Relaxed structures: P63/mmc Sr(0001) on P-3m1 CaZn2As2(0001)

1 cell of Sr(0001) on 1 of CaZn2As2(0001), with [1-210] along [11-20]; the film is strained by −3.3% and −3.3% in the plane and +0.3% along its normal. The learned potential PET-MAD placed the film on the substrate, for up to three pairs of terminations. DFT then relaxed up to 6 Å on each side of the interface, with the rest of the substrate held and the rest of the film rigid, and the same atoms of each slab alone.

The interface (8 As, 4 Ca, 4 Sr and 8 Zn atoms), relaxed in r2SCAN+rVV10:
24
Lattice="4.1336 0 0 -2.0668 3.5798 0 0 0 51.2" pbc="T T F"
Zn 2.067 1.195 6.536
As -0.003 2.387 6.909
Ca 0.002 0.005 8.849
As 2.067 1.194 10.65
Zn 0 2.386 11.417
Zn 2.067 1.193 13.232
As 0 2.386 14.004
Ca 0 0 15.806
As 2.067 1.193 17.608
Zn 0 2.386 18.38
Zn 2.067 1.193 20.194
As 0 2.386 20.966
Ca 0 0 22.769
As 2.067 1.193 24.57
Zn 0 2.386 25.343
Zn 2.067 1.193 27.157
As 0 2.386 27.924
Ca 2.065 3.579 29.7
As 2.064 1.192 31.601
Zn -0.003 2.385 32.251
Sr 2.062 3.579 34.248
Sr -0.018 2.39 37.838
Sr 2.054 3.573 41.352
Sr -0.009 2.38 44.822

The slab of P-3m1 CaZn2As2(0001) alone (8 As, 4 Ca and 8 Zn atoms), relaxed in r2SCAN+rVV10:
20
Lattice="4.1336 0 0 -2.0668 3.5798 0 0 0 40.32" pbc="T T F"
Zn 2.067 1.195 7.41
As -0.003 2.387 7.784
Ca 0.002 0.005 9.723
As 2.067 1.194 11.524
Zn 0 2.386 12.291
Zn 2.067 1.193 14.106
As 0 2.386 14.878
Ca 0 0 16.68
As 2.067 1.193 18.482
Zn 0 2.386 19.254
Zn 2.067 1.193 21.069
As 0 2.386 21.841
Ca 0 0 23.643
As 2.067 1.193 25.445
Zn 0 2.386 26.217
Zn 2.067 1.193 28.032
As -0.002 2.385 28.799
Ca 2.066 3.578 30.599
As 2.065 1.19 32.544
Zn -0.002 2.383 32.91

The strained slab of P63/mmc Sr(0001) alone (4 Sr atoms), relaxed in r2SCAN+rVV10:
4
Lattice="4.1336 0 0 -2.0668 3.5798 0 0 0 24" pbc="T T F"
Sr 2.054 3.571 6.766
Sr -0.015 2.381 10.235
Sr 2.045 3.568 13.764
Sr -0.018 2.376 17.234
